Relaxed structures: AlAs0.625Sb0.375/AlAs on GaAs0.625Sb0.375(001)

Each layer is strained to the substrate's lattice, and an alloy is one quasirandom cell.

A superlattice of the two layers (Al48As41Sb7), relaxed in r2SCAN:
96
Lattice="8.235 0 0 0 8.235 0 0 0 34.1408" pbc="T T T"
Al 0 0.019 0.762
Al 0 4.094 0.799
Al 4.117 4.117 0.83
Al 4.117 8.234 0.794
As 2.043 0.016 2.158
As 6.192 0.016 2.158
As 2.043 4.1 2.212
As 6.192 4.1 2.212
Al 1.973 6.201 3.543
Al 6.262 6.201 3.543
Al 2.051 2.03 3.607
Al 6.184 2.03 3.607
As 0 2.019 5.006
As 4.117 1.997 5.002
As 0 6.228 5.015
Sb 4.117 6.212 5.068
Al 0 4.119 6.316
Al 4.117 3.973 6.44
Al 0 0.016 6.497
Al 4.117 0.121 6.618
As 2.02 0.054 7.971
As 6.215 0.054 7.971
Sb 2.018 4.084 7.987
Sb 6.217 4.084 7.987
Al 2.056 6.297 9.42
Al 6.179 6.297 9.42
Al 1.939 1.957 9.546
Al 6.296 1.957 9.546
Sb 4.117 2.02 11.046
Sb 0 6.207 11.046
As 0 2.011 11.057
Sb 4.117 6.217 11.051
Al 0 3.999 12.519
Al 0 0.102 12.596
Al 4.117 4.111 12.635
Al 4.117 0.007 12.716
As 2.017 0.036 14.037
As 6.218 0.036 14.037
As 2.017 4.078 13.98
As 6.218 4.078 13.98
Al 1.934 6.162 15.34
Al 6.301 6.162 15.34
Al 2.048 2.069 15.458
Al 6.187 2.069 15.458
As 4.117 2.066 16.846
Sb 4.118 6.166 16.806
As 0 2.067 16.86
As 0 6.167 16.858
Al 0 0.006 18.246
Al 4.117 0.089 18.314
Al 4.117 4.027 18.33
Al 0 4.11 18.262
As 2.041 0.015 19.671
As 6.194 0.015 19.671
As 2.041 4.1 19.683
As 6.194 4.1 19.683
Al 2.058 6.178 21.049
Al 6.177 6.178 21.049
Al 2.037 2.055 21.08
Al 6.198 2.055 21.08
As 4.117 2.056 22.443
As 0 6.177 22.441
As 4.117 6.177 22.437
As 0 2.057 22.482
Al 0 4.125 23.844
Al 4.117 4.118 23.831
Al 0 8.226 23.846
Al 4.117 8.233 23.832
As 2.062 4.12 25.225
As 6.173 4.12 25.225
As 2.062 8.231 25.225
As 6.173 8.231 25.225
Al 2.059 2.057 26.611
Al 6.176 2.057 26.611
Al 2.061 6.176 26.615
Al 6.174 6.176 26.615
As 0 2.057 28
As 4.117 2.057 28
As 0 6.177 28.001
As 4.117 6.177 28
Al 0 -0.001 29.393
Al 0 4.117 29.387
Al 4.117 4.119 29.382
Al 4.117 8.232 29.389
As 2.062 4.119 30.77
As 6.173 4.119 30.77
As 2.062 8.231 30.78
As 6.173 8.231 30.78
Al 2.069 2.063 32.156
Al 6.166 2.063 32.156
Al 2.059 6.17 32.17
Al 6.176 6.17 32.17
As 0 2.066 33.52
As 4.117 2.067 33.561
As 0 6.165 33.558
As 4.117 6.166 33.564
